Relaxed surfaces of Dy2S3 (R-3c)

Miller indices refer to the conventional cell with roughly a = 6.8 Å, c = 18.5 Å. A slab's termination, or an adsorbate's site, needn't be the most stable one. Unless it was free, the lattice is the bulk crystal's, which may come from another functional.

A (0001) slab (12 Dy and 18 S atoms), relaxed in r2SCAN:
30
Lattice="6.8809 0 0 -3.4405 5.959 0 0 0 33.1829" pbc="T T F"
S 4.516 0.117 8.796
S 1.283 1.99 8.796
S 4.522 3.853 8.796
Dy 0 0 9.847
Dy 0 3.973 9.901
Dy 3.44 1.986 10.305
S -0.949 2.025 11.829
S 2.161 4.125 11.829
S -1.213 5.768 11.829
Dy 0 0 13.378
Dy 0 3.973 13.617
S 0.994 1.871 15.086
S -2.317 4.163 15.086
S 1.323 5.884 15.086
Dy 3.44 1.986 16.215
Dy 0 0 16.968
S 2.447 0.115 18.097
S 5.558 2.061 18.097
S 2.317 3.783 18.097
Dy 0 3.973 19.566
Dy 3.44 1.986 19.805
S 1.213 2.177 21.354
S -2.161 3.82 21.354
S 0.949 5.921 21.354
Dy 0 0 22.878
Dy 3.44 1.986 23.336
Dy 0 3.973 23.282
S -1.076 1.87 24.387
S 2.359 4.092 24.387
S -1.283 5.956 24.387
